Relaxed point defects in LiZn6Al17Te32 (P1)

Each is one defect in a periodic cell, named by the atoms that it adds and removes. Nearby atoms may have rearranged, and its site needn't be the most stable one. Unless it was free, the lattice is the bulk crystal's, which may come from another functional.

Al in place of one Te atom (Al18LiTe31Zn6, charge +4, atomic moments summing to 0.4 μB), loosely relaxed in r2SCAN:
56
Lattice="0.0006 -0.0022 11.9072 12.1309 -0.0032 0.0006 -0.0032 12.1351 -0.0023" pbc="T T T"
Al 3.039 3.049 0.015
Al 5.975 5.999 0.032
Zn 11.963 5.963 0.049
Al 2.964 9.09 0.023
Zn 6.018 0.098 0.057
Al 9.022 3.011 0.123
Te 1.424 1.564 1.497
Te 1.51 7.482 1.519
Te 4.56 10.531 1.515
Te 7.583 7.43 1.629
Te 7.645 1.395 1.658
Te 4.451 4.581 1.655
Te 10.434 4.579 1.675
Li 3.02 12.127 2.944
Al 6.12 3.027 3.047
Al 12.03 3.047 3.098
Al 6.009 9.028 3.132
Al 0.322 8.692 3.431
Te 7.679 10.652 4.335
Te 10.507 1.344 4.397
Te 1.531 4.632 4.428
Te 7.644 4.631 4.449
Te 4.528 1.528 4.535
Te 4.425 7.422 4.456
Te 10.481 7.455 4.469
Te 1.537 10.618 4.593
Al 6.102 12.055 5.945
Zn 9.073 2.966 5.978
Al 6.011 5.99 6.016
Al 12.083 6.006 6.039
Zn 9.008 9.093 6.037
Zn 2.93 3.083 6.061
Zn 3.097 8.987 6.131
Al 12.009 12.12 6.057
Te 7.457 1.515 7.523
Te 1.426 1.474 7.607
Te 4.585 4.431 7.604
Te 10.666 4.418 7.559
Te 1.389 7.591 7.611
Te 7.446 7.576 7.567
Te 4.713 10.496 7.558
Te 10.648 10.488 7.59
Al 9.071 6.009 8.895
Al 3.115 12.053 8.922
Al 9.061 12.093 8.884
Al 2.969 5.983 8.951
Te 10.474 1.695 10.27
Te 10.633 7.645 10.327
Te 1.45 10.547 10.335
Te 4.608 1.612 10.351
Te 1.4 4.444 10.417
Te 7.471 4.454 10.397
Te 4.561 7.618 10.369
Te 7.437 10.634 10.365
Al 0.84 1.037 10.803
Al 8.611 8.712 11.518

Al in place of one Te atom (Al18LiTe31Zn6, charge -2, atomic moments summing to 0.3 μB), relaxed in r2SCAN:
56
Lattice="0.0006 -0.0022 11.9072 12.1309 -0.0032 0.0006 -0.0032 12.1351 -0.0023" pbc="T T T"
Al 9.175 9.143 0.04
Al 5.948 6.108 0.116
Te 1.285 1.527 1.291
Te 7.763 1.559 1.484
Te 4.616 10.644 1.474
Te 4.413 4.547 1.63
Te 10.578 4.699 1.607
Te 1.639 7.549 1.588
Te 7.606 7.553 1.587
Te 10.564 10.526 1.675
Li 2.888 0.06 2.848
Al 0.048 3.092 2.982
Al 6.185 3.052 2.957
Al 12.015 8.894 3.047
Al 6.076 9.129 3.07
Te 10.589 1.434 4.288
Te 4.614 1.461 4.394
Te 1.618 4.643 4.406
Te 7.691 4.618 4.385
Te 4.519 7.508 4.412
Te 7.715 10.668 4.378
Te 1.476 10.524 4.468
Te 10.67 7.286 4.637
Al 12.121 0.059 5.917
Zn 3.089 3.075 5.92
Al 6.063 11.969 5.942
Zn 9.22 2.992 6.044
Al 6.157 6.091 5.961
Zn 3.019 8.999 6.045
Zn 9.209 9.045 5.975
Al 12.123 5.642 6.335
Te 7.382 1.508 7.406
Te 1.515 1.566 7.473
Te 4.69 4.512 7.511
Te 4.577 10.522 7.544
Te 10.703 10.66 7.526
Te 1.47 7.556 7.583
Te 7.539 7.661 7.56
Al 10.413 4.226 7.741
Al 9.151 0.206 8.823
Al 3.124 6.073 8.925
Al 9.13 6.015 8.972
Al 2.983 12.08 8.987
Te 10.593 2.176 9.845
Te 4.603 1.625 10.293
Te 1.522 4.54 10.321
Te 7.713 10.692 10.345
Te 7.337 4.619 10.43
Te 4.612 7.71 10.405
Te 10.658 7.699 10.355
Te 1.383 10.673 10.436
Zn 6.176 0.118 11.827
Al 9.143 3.244 11.803
Al 2.975 2.981 11.877
Zn 0.03 6.134 11.905
Al 2.924 9.206 11.863

Al in place of one Li atom (Al18Te32Zn6, charge +2), relaxed in r2SCAN:
56
Lattice="0.0006 -0.0022 11.9072 12.1309 -0.0032 0.0006 -0.0032 12.1351 -0.0023" pbc="T T T"
Te 1.428 1.472 1.385
Te 4.481 4.617 1.549
Te 7.624 7.554 1.543
Te 4.553 10.602 1.472
Te 10.592 10.708 1.454
Te 7.695 1.465 1.564
Te 10.568 4.557 1.566
Te 1.594 7.499 1.572
Al 11.982 9.048 2.796
Al 2.978 0.041 2.944
Al 6.157 3.075 2.892
Al 0.013 3.057 3.043
Al 6.102 9.073 3.098
Te 7.716 10.723 4.32
Te 10.568 1.444 4.392
Te 7.655 4.627 4.373
Te 1.588 4.674 4.389
Te 4.487 7.481 4.391
Te 10.572 7.519 4.405
Te 4.561 1.532 4.481
Te 1.472 10.586 4.462
Al 12.054 0.069 6.046
Zn 9.1 3.023 5.976
Al 6.075 6.041 5.953
Al 12.101 6.061 5.978
Zn 9.109 9.106 5.963
Al 6.144 12.001 5.988
Zn 2.868 3.101 6.07
Zn 3.095 8.987 6.059
Te 7.481 1.542 7.487
Te 4.618 4.481 7.514
Te 10.684 4.475 7.543
Te 7.502 7.62 7.501
Te 4.628 10.534 7.528
Te 10.655 10.576 7.549
Te 1.444 1.521 7.597
Te 1.416 7.617 7.576
Al 3.019 6.017 8.933
Al 9.121 6.096 8.916
Al 9.102 0.066 8.99
Al 3.024 12.042 9.006
Te 4.655 1.612 10.275
Te 4.612 7.672 10.321
Te 10.68 7.672 10.327
Te 7.52 10.527 10.321
Te 10.667 1.583 10.354
Te 1.465 4.445 10.364
Te 7.523 4.512 10.366
Te 1.415 10.643 10.441
Zn 6.176 0.102 11.811
Al 3.092 3.009 11.847
Al 2.862 9.071 11.8
Al 9.161 2.99 11.856
Al 6.064 6.095 11.889
Zn 12.106 6.057 11.904
Al 9.155 9.163 11.897

Zn in place of one Al atom (Al33Li2Te64Zn13, charge -1), relaxed in r2SCAN:
112
Lattice="12.1303 -0.001 -11.9066 -0.0027 12.1328 11.9049 12.1314 -0.0055 11.9078" pbc="T T T"
Te 10.591 1.46 -7.526
Al 12.097 0.028 -5.908
Zn 9.132 3.014 -5.927
Zn 15.102 3.052 -5.903
Al 12.119 6.052 -5.906
Te 13.603 1.527 -4.351
Te 7.495 1.562 -4.397
Te 10.705 4.474 -4.337
Al 15.149 6.035 -2.992
Al 9.113 0.074 -2.917
Al 9.099 6.051 -2.948
Te 4.597 1.596 -1.559
Te 16.741 1.593 -1.576
Te 7.517 4.474 -1.562
Te 13.602 4.478 -1.571
Te 10.644 7.662 -1.561
Te 10.681 1.511 -1.495
Zn 18.252 0.021 -0.053
Zn 6.138 0.054 -0.051
Al 9.146 3.003 -0.082
Al 15.058 9.113 -0.054
Al 3.03 3.031 0.033
Al 15.149 3.009 -0.019
Zn 12.105 6.07 -0.003
Al 9.128 9.126 0.062
Te 1.371 1.535 1.347
Te 13.533 1.547 1.362
Te 10.601 10.672 1.488
Te 7.691 1.481 1.565
Te 19.813 1.466 1.568
Te 4.475 4.619 1.572
Te 10.515 4.61 1.555
Te 16.629 4.61 1.564
Te 7.668 7.499 1.566
Te 13.722 7.517 1.574
Li 15.087 0.036 2.904
Li 2.935 0.052 2.908
Al 6.104 3.067 2.92
Al 12.15 3.071 2.948
Al 12.004 9.063 2.89
Al 0.039 3.061 2.964
Al 18.277 3.051 2.969
Al 6.118 9.057 2.993
Al 18.202 9.07 3.035
Te 10.592 1.457 4.372
Te 7.646 4.616 4.397
Te 13.682 4.637 4.424
Te 19.785 4.629 4.42
Te 1.568 4.653 4.419
Te 4.504 7.501 4.387
Te 10.55 7.465 4.416
Te 16.628 7.484 4.41
Te 7.656 10.698 4.361
Te 4.575 1.528 4.461
Te 16.702 1.535 4.467
Te 13.573 10.559 4.476
Al 6.075 6.059 5.942
Zn 9.128 9.122 5.946
Al 12.095 0.026 5.995
Zn 9.118 3.014 5.96
Zn 15.103 3.066 6.019
Al 12.121 6.071 6
Al 18.205 6.055 5.987
Zn 3.054 9.06 5.992
Zn 15.173 9.057 6.016
Al 6.111 12.088 5.965
Al 18.224 12.083 5.962
Te 7.505 1.546 7.501
Te 4.634 4.501 7.525
Te 16.754 4.499 7.544
Te 7.513 7.632 7.505
Te 19.654 7.622 7.527
Te 16.774 10.55 7.521
Te 4.63 10.566 7.514
Te 10.662 10.596 7.547
Te 13.598 1.525 7.555
Te 10.695 4.472 7.56
Te 1.437 7.644 7.562
Te 13.557 7.639 7.571
Al 9.112 6.086 8.913
Al 9.105 0.055 8.997
Al 15.163 6.067 8.955
Al 15.151 12.042 8.999
Al 3.025 12.061 9.005
Te 13.613 4.463 10.339
Te 10.653 7.644 10.345
Te 16.735 7.64 10.34
Te 7.534 10.528 10.322
Te 19.677 10.519 10.338
Te 10.668 1.547 10.384
Te 7.524 4.484 10.356
Te 4.599 7.635 10.353
Te 1.438 10.601 10.41
Te 13.557 10.638 10.438
Al 15.084 9.092 11.795
Al 9.174 2.982 11.881
Zn 12.138 6.05 11.906
Al 6.071 6.066 11.897
Zn 18.2 6.062 11.9
Al 9.145 9.151 11.912
Te 4.573 10.571 13.376
Te 16.702 10.553 13.372
Te 10.557 10.654 13.421
Te 10.527 4.608 13.48
Te 7.648 7.51 13.462
Te 13.731 7.521 13.463
Al 12.02 9.048 14.782
Te 10.565 7.471 16.329
Te 7.66 10.678 16.273
Te 13.57 10.559 16.373
Zn 9.127 9.098 17.875
Te 10.668 10.593 19.457

Li in place of one Zn atom (Al34Li3Te64Zn11, charge -1), relaxed in r2SCAN:
112
Lattice="12.1303 -0.001 -11.9066 -0.0027 12.1328 11.9049 12.1314 -0.0055 11.9078" pbc="T T T"
Te 10.589 1.458 -7.536
Al 12.089 0.029 -5.909
Zn 9.131 3.018 -5.941
Zn 15.098 3.069 -5.897
Al 12.119 6.078 -5.872
Te 13.596 1.528 -4.353
Te 7.523 1.582 -4.406
Te 10.679 4.464 -4.344
Al 15.103 6.032 -3.023
Al 9.102 0.07 -2.919
Te 4.607 1.616 -1.566
Te 16.737 1.585 -1.562
Te 13.607 4.449 -1.566
Te 10.662 7.665 -1.577
Te 10.667 1.534 -1.507
Te 7.526 4.496 -1.548
Zn 6.126 0.041 -0.066
Zn 18.249 0.023 -0.038
Al 3.025 3.018 -0.009
Al 9.17 2.986 -0.031
Al 15.141 3.005 -0.005
Al 6.073 6.074 -0.001
Zn 12.126 6.057 -0.022
Al 9.148 9.142 0
Te 13.534 1.535 1.371
Te 1.386 1.556 1.353
Te 7.673 7.51 1.541
Te 10.566 10.657 1.499
Te 7.681 1.47 1.564
Te 19.812 1.466 1.575
Te 4.489 4.626 1.569
Te 10.528 4.618 1.56
Te 16.627 4.606 1.566
Te 13.721 7.522 1.557
Li 15.065 0.025 2.935
Li 2.943 0.05 2.898
Al 12.009 9.056 2.881
Al 18.266 3.046 2.973
Al 6.145 3.062 2.957
Al 12.155 3.059 2.959
Al 18.208 9.07 3.025
Al 6.087 9.033 3.054
Te 10.579 1.471 4.377
Te 7.675 4.612 4.41
Te 13.691 4.64 4.419
Te 19.785 4.631 4.405
Te 1.549 4.654 4.43
Te 4.528 7.452 4.364
Te 10.556 7.476 4.427
Te 16.626 7.487 4.401
Te 7.658 10.693 4.362
Te 4.569 1.539 4.453
Te 16.712 1.527 4.473
Te 13.567 10.567 4.464
Al 6.065 6.057 5.923
Al 12.108 0.021 5.96
Zn 9.127 3.008 5.967
Zn 15.094 3.041 6.012
Al 12.12 6.055 5.997
Al 18.209 6.056 5.968
Li 3.058 9.049 6.011
Zn 9.112 9.122 5.96
Zn 15.17 9.063 5.998
Al 6.11 12.084 6.004
Al 18.23 12.09 5.957
Te 7.493 1.558 7.504
Te 4.632 4.498 7.525
Te 16.761 4.494 7.53
Te 7.504 7.626 7.503
Te 19.637 7.638 7.521
Te 4.681 10.59 7.534
Te 16.763 10.559 7.509
Te 13.594 1.522 7.555
Te 10.7 4.468 7.568
Te 1.383 7.615 7.598
Te 13.563 7.641 7.567
Te 10.665 10.595 7.553
Al 15.149 6.034 8.922
Al 9.104 6.086 8.905
Al 21.249 6.086 8.916
Al 9.108 0.064 8.977
Al 3.069 12.052 8.964
Al 15.152 12.053 8.998
Te 13.602 4.479 10.346
Te 4.583 7.623 10.33
Te 10.642 7.647 10.336
Te 7.529 10.521 10.316
Te 19.669 10.532 10.326
Te 10.657 1.548 10.388
Te 7.518 4.488 10.356
Te 16.723 7.631 10.36
Te 1.459 10.64 10.41
Te 13.578 10.601 10.421
Al 2.931 9.115 11.822
Al 9.16 2.985 11.88
Al 6.049 6.07 11.885
Zn 12.12 6.075 11.915
Al 15.065 9.112 11.873
Al 9.136 9.154 11.909
Te 7.638 7.504 13.448
Te 4.572 10.563 13.368
Te 16.715 10.553 13.398
Te 10.533 10.665 13.404
Te 10.522 4.611 13.475
Te 13.704 7.53 13.492
Al 12 9.106 14.815
Al 12.163 3.068 14.877
Te 10.557 7.475 16.332
Te 7.657 10.683 16.269
Te 13.545 10.566 16.371
Zn 9.139 9.113 17.87
Te 10.668 10.605 19.45
